Relaxed structures from a DFT study of CC(O)O adsorbed on Ru(10-15)

They can include metastable forms and reference structures, such as a clean host or a free molecule. Learned potentials proposed many of the starting structures, and made any amorphous part.

A slab (C2O2Ru80), relaxed in rev-vdW-DF2 with the first 40 atoms held:
84
Lattice="12.5651 0 0 -1.1695 10.7792 0 0 0 22.5" pbc="T T F"
Ru 6.883 0.747 6
Ru 6.591 3.442 6
Ru 6.299 6.136 6
Ru 6.006 8.831 6
Ru 0.308 0.034 6.134
Ru 0.016 2.728 6.134
Ru -0.276 5.423 6.134
Ru -0.569 8.118 6.134
Ru 4.544 1.856 6.804
Ru 4.252 4.551 6.804
Ru 3.96 7.246 6.804
Ru 3.667 9.941 6.804
Ru 10.535 1.143 6.937
Ru 10.242 3.838 6.937
Ru 9.95 6.533 6.937
Ru 9.657 9.227 6.937
Ru 2.498 0.271 7.607
Ru 2.205 2.966 7.607
Ru 1.913 5.661 7.607
Ru 1.621 8.355 7.607
Ru 8.196 2.252 7.741
Ru 7.903 4.947 7.741
Ru 7.611 7.642 7.741
Ru 7.318 10.337 7.741
Ru 0.159 1.381 8.411
Ru -0.134 4.075 8.411
Ru -0.426 6.77 8.411
Ru -0.718 9.465 8.411
Ru 6.149 0.667 8.544
Ru 5.857 3.362 8.544
Ru 5.564 6.057 8.544
Ru 5.272 8.752 8.544
Ru 10.385 2.49 9.214
Ru 10.092 5.185 9.214
Ru 9.8 7.88 9.214
Ru 9.508 10.574 9.214
Ru 3.81 1.777 9.348
Ru 3.518 4.471 9.348
Ru 3.225 7.166 9.348
Ru 2.933 9.861 9.348
Ru 8.347 0.906 10.006
Ru 8.05 3.6 10.014
Ru 7.743 6.293 9.999
Ru 7.466 8.99 10.014
Ru 1.767 0.191 10.114
Ru 1.478 2.887 10.115
Ru 1.181 5.586 10.118
Ru 0.889 8.271 10.116
Ru 5.994 2.006 10.798
Ru 5.716 4.72 10.807
Ru 5.424 7.397 10.806
Ru 5.116 10.105 10.796
Ru 11.969 1.299 10.933
Ru 11.1 9.374 10.95
Ru 11.682 4.003 10.95
Ru 11.418 6.692 10.95
Ru 3.932 0.431 11.637
Ru 3.644 3.117 11.643
Ru 3.343 5.812 11.641
Ru 3.052 8.515 11.647
Ru 9.624 2.409 11.733
Ru 9.367 5.053 11.729
Ru 9.062 7.852 11.728
Ru 8.748 10.49 11.734
Ru 1.578 1.536 12.321
Ru 1.288 4.229 12.334
Ru 1.001 6.926 12.343
Ru 0.704 9.614 12.333
Ru 7.559 0.821 12.47
Ru 7.241 3.479 12.476
Ru 6.648 8.937 12.476
Ru 6.955 6.209 12.604
Ru 11.899 2.619 13.091
Ru 11.637 5.315 13.139
Ru 11.333 8.083 13.14
Ru 11.015 10.772 13.09
Ru 5.315 1.936 13.237
Ru 5.025 4.632 13.236
C 8.889 6.418 13.182
Ru 4.731 7.334 13.234
Ru 4.433 10.028 13.233
C 9.862 6.523 14.297
O 10.432 5.438 14.777
O 10.185 7.703 14.78

A slab (C2O2Ru80), relaxed in rev-vdW-DF2 with the first 40 atoms held:
84
Lattice="12.5651 0 0 -1.1695 10.7792 0 0 0 22.5" pbc="T T F"
Ru 6.883 0.747 6
Ru 6.591 3.442 6
Ru 6.299 6.136 6
Ru 6.006 8.831 6
Ru 0.308 0.034 6.134
Ru 0.016 2.728 6.134
Ru -0.276 5.423 6.134
Ru -0.569 8.118 6.134
Ru 4.544 1.856 6.804
Ru 4.252 4.551 6.804
Ru 3.96 7.246 6.804
Ru 3.667 9.941 6.804
Ru 10.535 1.143 6.937
Ru 10.242 3.838 6.937
Ru 9.95 6.533 6.937
Ru 9.657 9.227 6.937
Ru 2.498 0.271 7.607
Ru 2.205 2.966 7.607
Ru 1.913 5.661 7.607
Ru 1.621 8.355 7.607
Ru 8.196 2.252 7.741
Ru 7.903 4.947 7.741
Ru 7.611 7.642 7.741
Ru 7.318 10.337 7.741
Ru 0.159 1.381 8.411
Ru -0.134 4.075 8.411
Ru -0.426 6.77 8.411
Ru -0.718 9.465 8.411
Ru 6.149 0.667 8.544
Ru 5.857 3.362 8.544
Ru 5.564 6.057 8.544
Ru 5.272 8.752 8.544
Ru 10.385 2.49 9.214
Ru 10.092 5.185 9.214
Ru 9.8 7.88 9.214
Ru 9.508 10.574 9.214
Ru 3.81 1.777 9.348
Ru 3.518 4.471 9.348
Ru 3.225 7.166 9.348
Ru 2.933 9.861 9.348
Ru 8.347 0.906 10.008
Ru 8.056 3.604 10.021
Ru 7.747 6.294 9.999
Ru 7.473 8.988 10.02
Ru 1.767 0.189 10.115
Ru 1.475 2.888 10.115
Ru 1.185 5.577 10.107
Ru 0.89 8.281 10.106
Ru 5.992 2.006 10.798
Ru 5.718 4.71 10.795
Ru 5.42 7.405 10.797
Ru 5.119 10.107 10.794
Ru 11.966 1.298 10.939
Ru 11.413 6.691 10.942
Ru 11.678 4.007 10.96
Ru 11.096 9.371 10.959
Ru 3.935 0.433 11.633
Ru 3.64 3.111 11.637
Ru 3.34 5.81 11.638
Ru 3.047 8.52 11.642
Ru 9.626 2.412 11.739
Ru 8.748 10.488 11.74
Ru 9.366 5.063 11.776
Ru 9.063 7.843 11.774
Ru 1.575 1.534 12.321
Ru 1.288 4.228 12.333
Ru 1.049 6.931 12.298
Ru 0.701 9.616 12.334
Ru 7.556 0.821 12.471
Ru 7.238 3.477 12.477
Ru 6.644 8.937 12.476
Ru 6.885 6.202 12.581
Ru 11.902 2.638 13.088
Ru 11.678 5.377 13.129
Ru 11.388 8.032 13.129
Ru 11.019 10.755 13.088
Ru 5.314 1.935 13.236
Ru 5.005 4.625 13.232
C 8.776 6.406 13.186
Ru 4.71 7.337 13.234
Ru 4.431 10.028 13.231
C 9.317 6.466 14.561
O 10.703 6.614 14.56
O 8.689 6.402 15.589

A slab (C2O2Ru80), relaxed in rev-vdW-DF2 with the first 40 atoms held:
84
Lattice="12.5651 0 0 -1.1695 10.7792 0 0 0 22.5" pbc="T T F"
Ru 6.883 0.747 6
Ru 6.591 3.442 6
Ru 6.299 6.136 6
Ru 6.006 8.831 6
Ru 0.308 0.034 6.134
Ru 0.016 2.728 6.134
Ru -0.276 5.423 6.134
Ru -0.569 8.118 6.134
Ru 4.544 1.856 6.804
Ru 4.252 4.551 6.804
Ru 3.96 7.246 6.804
Ru 3.667 9.941 6.804
Ru 10.535 1.143 6.937
Ru 10.242 3.838 6.937
Ru 9.95 6.533 6.937
Ru 9.657 9.227 6.937
Ru 2.498 0.271 7.607
Ru 2.205 2.966 7.607
Ru 1.913 5.661 7.607
Ru 1.621 8.355 7.607
Ru 8.196 2.252 7.741
Ru 7.903 4.947 7.741
Ru 7.611 7.642 7.741
Ru 7.318 10.337 7.741
Ru 0.159 1.381 8.411
Ru -0.134 4.075 8.411
Ru -0.426 6.77 8.411
Ru -0.718 9.465 8.411
Ru 6.149 0.667 8.544
Ru 5.857 3.362 8.544
Ru 5.564 6.057 8.544
Ru 5.272 8.752 8.544
Ru 10.385 2.49 9.214
Ru 10.092 5.185 9.214
Ru 9.8 7.88 9.214
Ru 9.508 10.574 9.214
Ru 3.81 1.777 9.348
Ru 3.518 4.471 9.348
Ru 3.225 7.166 9.348
Ru 2.933 9.861 9.348
Ru 8.351 0.903 10.009
Ru 8.041 3.594 10
Ru 7.743 6.281 10.01
Ru 7.461 8.993 10.001
Ru 1.762 0.194 10.115
Ru 1.479 2.878 10.109
Ru 1.184 5.582 10.126
Ru 0.895 8.275 10.12
Ru 6.002 2.014 10.797
Ru 5.713 4.717 10.811
Ru 5.417 7.403 10.809
Ru 5.126 10.107 10.804
Ru 11.963 1.308 10.947
Ru 11.691 3.997 10.935
Ru 11.417 6.716 10.926
Ru 11.108 9.373 10.951
Ru 3.919 0.425 11.639
Ru 3.637 3.122 11.65
Ru 3.334 5.824 11.645
Ru 9.624 2.411 11.74
Ru 9.344 5.072 11.746
Ru 9.073 7.802 11.681
Ru 3.048 8.51 11.652
Ru 8.754 10.481 11.725
Ru 1.565 1.538 12.329
Ru 1.34 4.203 12.316
Ru 0.985 6.935 12.348
Ru 0.712 9.625 12.33
Ru 7.557 0.838 12.473
Ru 7.243 3.496 12.476
Ru 6.952 6.244 12.549
Ru 6.647 8.931 12.473
Ru 11.901 2.687 13.088
Ru 11.585 5.324 13.091
Ru 11.016 10.743 13.094
Ru 5.309 1.941 13.23
Ru 4.999 4.621 13.237
C 9.834 6.401 13.218
Ru 4.686 7.346 13.242
Ru 11.255 8.077 13.177
Ru 4.428 10.036 13.23
C 9.114 7.095 14.287
O 7.861 6.911 14.475
O 9.859 7.974 14.881

A slab (C2O2Ru80), relaxed in rev-vdW-DF2 with the first 40 atoms held:
84
Lattice="12.5651 0 0 -1.1695 10.7792 0 0 0 22.5" pbc="T T F"
Ru 6.883 0.747 6
Ru 6.591 3.442 6
Ru 6.299 6.136 6
Ru 6.006 8.831 6
Ru 0.308 0.034 6.134
Ru 0.016 2.728 6.134
Ru -0.276 5.423 6.134
Ru -0.569 8.118 6.134
Ru 4.544 1.856 6.804
Ru 4.252 4.551 6.804
Ru 3.96 7.246 6.804
Ru 3.667 9.941 6.804
Ru 10.535 1.143 6.937
Ru 10.242 3.838 6.937
Ru 9.95 6.533 6.937
Ru 9.657 9.227 6.937
Ru 2.498 0.271 7.607
Ru 2.205 2.966 7.607
Ru 1.913 5.661 7.607
Ru 1.621 8.355 7.607
Ru 8.196 2.252 7.741
Ru 7.903 4.947 7.741
Ru 7.611 7.642 7.741
Ru 7.318 10.337 7.741
Ru 0.159 1.381 8.411
Ru -0.134 4.075 8.411
Ru -0.426 6.77 8.411
Ru -0.718 9.465 8.411
Ru 6.149 0.667 8.544
Ru 5.857 3.362 8.544
Ru 5.564 6.057 8.544
Ru 5.272 8.752 8.544
Ru 10.385 2.49 9.214
Ru 10.092 5.185 9.214
Ru 9.8 7.88 9.214
Ru 9.508 10.574 9.214
Ru 3.81 1.777 9.348
Ru 3.518 4.471 9.348
Ru 3.225 7.166 9.348
Ru 2.933 9.861 9.348
Ru 8.34 0.903 10.019
Ru 8.057 3.606 10.005
Ru 7.769 6.292 10
Ru 7.471 8.992 10.005
Ru 1.747 0.189 10.103
Ru 1.484 2.886 10.124
Ru 1.184 5.582 10.116
Ru 0.9 8.279 10.123
Ru 5.978 2.017 10.807
Ru 5.708 4.708 10.795
Ru 5.416 7.406 10.793
Ru 5.101 10.093 10.804
Ru 11.967 1.294 10.932
Ru 11.673 3.993 10.937
Ru 11.382 6.688 10.937
Ru 11.091 9.388 10.933
Ru 3.653 3.135 11.634
Ru 3.07 8.501 11.635
Ru 3.96 0.43 11.657
Ru 9.61 2.42 11.739
Ru 9.353 5.113 11.733
Ru 3.33 5.813 11.651
Ru 9.048 7.783 11.733
Ru 8.723 10.482 11.76
Ru 1.282 4.226 12.328
Ru 0.994 6.928 12.328
Ru 1.518 1.613 12.412
Ru 0.661 9.53 12.41
Ru 7.532 0.814 12.472
Ru 7.268 3.509 12.468
Ru 6.973 6.213 12.458
Ru 6.679 8.916 12.469
Ru 11.869 2.653 13.081
Ru 11.605 5.351 13.084
Ru 11.292 8.041 13.085
Ru 10.882 10.723 13.09
Ru 5.044 4.675 13.224
Ru 4.757 7.295 13.223
C 2.714 0.296 13.325
Ru 5.373 2.03 13.315
Ru 4.513 9.953 13.315
C 3.729 0.407 14.375
O 4.069 1.589 14.819
O 3.146 10.107 14.819

A slab (C2O2Ru80), relaxed in rev-vdW-DF2 with the first 40 atoms held:
84
Lattice="12.5651 0 0 -1.1695 10.7792 0 0 0 22.5" pbc="T T F"
Ru 6.883 0.747 6
Ru 6.591 3.442 6
Ru 6.299 6.136 6
Ru 6.006 8.831 6
Ru 0.308 0.034 6.134
Ru 0.016 2.728 6.134
Ru -0.276 5.423 6.134
Ru -0.569 8.118 6.134
Ru 4.544 1.856 6.804
Ru 4.252 4.551 6.804
Ru 3.96 7.246 6.804
Ru 3.667 9.941 6.804
Ru 10.535 1.143 6.937
Ru 10.242 3.838 6.937
Ru 9.95 6.533 6.937
Ru 9.657 9.227 6.937
Ru 2.498 0.271 7.607
Ru 2.205 2.966 7.607
Ru 1.913 5.661 7.607
Ru 1.621 8.355 7.607
Ru 8.196 2.252 7.741
Ru 7.903 4.947 7.741
Ru 7.611 7.642 7.741
Ru 7.318 10.337 7.741
Ru 0.159 1.381 8.411
Ru -0.134 4.075 8.411
Ru -0.426 6.77 8.411
Ru -0.718 9.465 8.411
Ru 6.149 0.667 8.544
Ru 5.857 3.362 8.544
Ru 5.564 6.057 8.544
Ru 5.272 8.752 8.544
Ru 10.385 2.49 9.214
Ru 10.092 5.185 9.214
Ru 9.8 7.88 9.214
Ru 9.508 10.574 9.214
Ru 3.81 1.777 9.348
Ru 3.518 4.471 9.348
Ru 3.225 7.166 9.348
Ru 2.933 9.861 9.348
Ru 8.354 0.906 10.011
Ru 8.048 3.598 10.005
Ru 7.75 6.294 10.008
Ru 7.463 8.992 10.006
Ru 1.766 0.195 10.111
Ru 1.475 2.881 10.11
Ru 1.185 5.579 10.12
Ru 0.896 8.279 10.12
Ru 6.005 2.01 10.798
Ru 5.708 4.708 10.799
Ru 5.414 7.405 10.8
Ru 5.125 10.107 10.797
Ru 11.685 4.001 10.944
Ru 11.411 6.691 10.916
Ru 11.103 9.377 10.944
Ru 11.963 1.298 10.95
Ru 3.923 0.427 11.639
Ru 3.336 5.82 11.642
Ru 9.626 2.417 11.74
Ru 3.633 3.123 11.653
Ru 9.351 5.102 11.747
Ru 9.06 7.801 11.745
Ru 3.05 8.502 11.657
Ru 8.752 10.482 11.739
Ru 1.567 1.534 12.328
Ru 1.325 4.207 12.32
Ru 0.994 6.922 12.33
Ru 0.737 9.645 12.318
Ru 7.561 0.822 12.473
Ru 7.239 3.487 12.47
Ru 6.956 6.209 12.497
Ru 6.65 8.929 12.469
Ru 11.902 2.678 13.085
Ru 11.561 5.356 13.097
Ru 11.269 8.028 13.099
Ru 11.036 10.716 13.086
Ru 5.312 1.936 13.226
Ru 4.987 4.61 13.236
Ru 4.692 7.346 13.239
Ru 4.434 10.029 13.226
C 9.777 6.511 13.316
O 7.661 6.293 14.415
C 8.972 6.433 14.579
O 9.511 6.498 15.677
